Relaxed structures from a DFT study of gaseous GeMe3(acac); name: (acetylacetonato)trimethylgermane

They can include metastable forms and fragments. An ion may have rearranged or come apart. Learned potentials proposed many of the starting structures.

The neutral form of GeMe3(acac) (8 C, 1 Ge, 16 H and 2 O atoms, singlet), relaxed in ωB97X-D3(BJ):
27
pbc="F F F"
Ge -0.249 -0.901 1.224
C 1.079 -0.499 2.574
H 2.077 -0.571 2.118
H 1.012 -1.221 3.402
H 0.953 0.523 2.953
C -1.831 0.216 1.078
H -1.994 0.489 0.025
H -1.707 1.14 1.657
H -2.714 -0.334 1.437
C -0.8 -2.765 1.41
H -1.303 -2.916 2.378
H 0.075 -3.431 1.365
H -1.497 -3.049 0.607
C 0.598 3.396 -0.942
C 0.561 1.927 -0.563
O 0.698 1.589 0.611
C 0.377 0.982 -1.656
C 0.437 -0.379 -1.539
C 0.397 -1.265 -2.758
O 0.57 -1.07 -0.423
H 0.75 4.01 -0.045
H 1.411 3.582 -1.662
H -0.346 3.681 -1.434
H 0.272 1.39 -2.663
H 0.326 -0.688 -3.69
H 1.308 -1.884 -2.781
H -0.46 -1.952 -2.683

The cation of GeMe3(acac) (8 C, 1 Ge, 16 H and 2 O atoms, charge +1, doublet), relaxed in ωB97X-D3(BJ):
27
pbc="F F F"
Ge 0.129 0.211 1.081
C 1.853 0.362 1.899
H 2.587 -0.22 1.323
H 1.834 -0.001 2.935
H 2.148 1.421 1.888
C -1.586 0.264 1.934
H -2.346 -0.157 1.26
H -1.834 1.317 2.136
H -1.587 -0.295 2.877
C 0.257 -2.437 2.331
H 0.274 -2.163 3.389
H 1.195 -2.703 1.837
H -0.683 -2.773 1.886
C -0.259 3.049 -1.933
C -0.148 1.698 -1.307
O 0.064 1.706 -0.031
C -0.252 0.523 -2.066
C -0.075 -0.759 -1.549
C -0.109 -1.972 -2.418
O 0.149 -1.016 -0.288
H 0.673 3.605 -1.744
H -0.444 2.992 -3.012
H -1.072 3.605 -1.442
H -0.433 0.62 -3.136
H -0.304 -1.722 -3.468
H 0.856 -2.497 -2.335
H -0.886 -2.659 -2.047

The anion of GeMe3(acac) (8 C, 1 Ge, 16 H and 2 O atoms, charge -1, doublet), relaxed in ωB97X-D3(BJ):
27
pbc="F F F"
Ge -0.765 -0.677 -0.723
C -2.65 -0.21 -1.073
H -2.723 0.77 -1.565
H -3.149 -0.986 -1.675
H -3.16 -0.138 -0.099
C -0.949 -2.683 -0.961
H -1.298 -2.916 -1.985
H -1.678 -3.099 -0.244
H 0.018 -3.188 -0.797
C 0.647 -0.316 -2.048
H 0.912 -1.215 -2.627
H 1.536 0.041 -1.503
H 0.326 0.488 -2.728
C 1.508 -1.053 2.683
C 0.792 -0.26 1.629
O -0.192 -0.968 1.011
C 1.079 1.078 1.34
C 0.371 1.854 0.415
C 0.702 3.307 0.17
O -0.637 1.372 -0.289
H 1.987 -1.956 2.254
H 2.286 -0.449 3.178
H 0.804 -1.412 3.46
H 1.903 1.545 1.889
H 1.539 3.653 0.799
H 0.969 3.474 -0.891
H -0.178 3.945 0.378

The neutral form of GeMe2(acac) (7 C, 1 Ge, 13 H and 2 O atoms, doublet), relaxed in ωB97X-D3(BJ):
23
pbc="F F F"
Ge 0.067 0.204 -1.352
C 1.964 -0.15 -1.42
H 2.508 0.73 -1.794
H 2.173 -1.007 -2.075
H 2.316 -0.382 -0.404
C -0.846 0.644 -2.986
H -1.911 0.816 -2.775
H -0.752 -0.18 -3.708
H -0.417 1.554 -3.428
C -0.837 -2.681 1.287
C -0.61 -1.297 0.768
O -0.753 -1.198 -0.596
C -0.31 -0.193 1.566
C -0.142 1.132 1.158
C 0.122 2.275 2.084
O -0.232 1.509 -0.16
H -1.844 -3.038 1.011
H -0.113 -3.39 0.848
H -0.742 -2.715 2.382
H -0.211 -0.384 2.638
H 0.159 1.94 3.13
H -0.668 3.041 1.989
H 1.078 2.77 1.838

The cation of GeMe2(acac) (7 C, 1 Ge, 13 H and 2 O atoms, charge +1, singlet), relaxed in ωB97X-D3(BJ):
23
pbc="F F F"
Ge 0.366 0.262 1.398
C 1.817 -0.769 2.087
H 1.475 -1.361 2.949
H 2.201 -1.447 1.311
H 2.626 -0.1 2.416
C -0.602 1.568 2.396
H -1.066 1.094 3.274
H 0.085 2.355 2.741
H -1.385 2.018 1.77
C -2.084 -2.084 -0.95
C -1.067 -1.047 -0.615
O -0.849 -0.901 0.661
C -0.418 -0.302 -1.606
C 0.526 0.7 -1.359
C 1.16 1.475 -2.465
O 0.924 1.044 -0.167
H -2.238 -2.179 -2.031
H -1.761 -3.05 -0.531
H -3.035 -1.822 -0.459
H -0.677 -0.507 -2.643
H 2.253 1.353 -2.405
H 0.803 1.155 -3.451
H 0.945 2.545 -2.319

The anion of GeMe2(acac) (7 C, 1 Ge, 13 H and 2 O atoms, charge -1, singlet), relaxed in ωB97X-D3(BJ):
23
pbc="F F F"
Ge 0.74 0.982 -1.887
C 2.213 2.36 -1.855
H 2.041 3.09 -2.668
H 2.238 2.904 -0.894
H 3.199 1.895 -2.022
C -0.682 2.211 -1.136
H -1.638 1.695 -0.953
H -0.345 2.672 -0.191
H -0.866 3.018 -1.869
C -2.601 -2.491 0.477
C -1.273 -2.035 1.089
O -0.932 -2.509 2.183
C -0.541 -1.076 0.303
C 0.695 -0.534 0.633
C 1.422 -0.911 1.905
O 1.322 0.325 -0.1
H -3.102 -3.192 1.16
H -3.256 -1.625 0.288
H -2.423 -2.984 -0.493
H -0.986 -0.76 -0.644
H 2.381 -0.376 1.937
H 1.582 -1.999 1.952
H 0.812 -0.662 2.786
